Relaxed crystal structures

La4Si2O7S3 (I41/amd), relaxed in r2SCAN:
{"group": "I4_1/amd", "origin": 2, "cell": {"a": 12.159, "c": 14.443}, "sites": [["La", "16g", 0.1709, 0.4209, 0.875], ["La", "16h", 0, 0.0124, 0.3424], ["Si", "16h", 0, 0.1266, 0.0977], ["O", "8e", 0, 0.25, 0.1435], ["O", "16h", 0, 0.0264, 0.1742], ["O", "32i", 0.1164, 0.11, 0.044], ["S", "4a", 0, 0.75, 0.125], ["S", "4b", 0, 0.25, 0.375], ["S", "16f", 0.3506, 0, 0]]}

SiS2 (I213), relaxed in r2SCAN:
{"group": "I2_13", "cell": {"a": 10.093}, "sites": [["Si", "12b", 0.2244, 0, 0.25], ["S", "24c", 0.3652, 0.1027, 0.1296]]}

Si2OS3 (P-4n2), relaxed in r2SCAN:
{"group": "P-4n2", "cell": {"a": 8.016, "c": 8.419}, "sites": [["Si", "8i", 0.1848, 0.0938, 0.1378], ["S", "4e", 0, 0, 0.2955], ["S", "8i", 0.2986, 0.9022, 0.0008], ["O", "4f", 0.3324, 0.1676, 0.25]]}

SiS2 (I-43m), relaxed in r2SCAN:
{"group": "I-43m", "cell": {"a": 9.968}, "sites": [["Si", "12d", 0.25, 0.5, 0], ["S", "24g", 0.1357, 0.1357, 0.3796]]}

SiS2 (P4/nmm), relaxed in r2SCAN:
{"group": "P4/nmm", "origin": 1, "cell": {"a": 10.687, "c": 5.863}, "sites": [["Si", "8g", 0.1596, 0.1596, 0], ["S", "8i", 0, 0.1696, 0.2183], ["S", "8j", 0.182, 0.682, 0.7816]]}

SiO2S (R-3m), relaxed in r2SCAN:
{"group": "R-3m", "cell": {"a": 12.834, "c": 7.669}, "sites": [["Si", "18f", 0.2467, 0, 0], ["O", "18g", 0.3581, 0, 0.5], ["O", "18h", 0.1156, 0.8844, 0.0311], ["S", "18h", 0.0834, 0.9166, 0.4427]]}
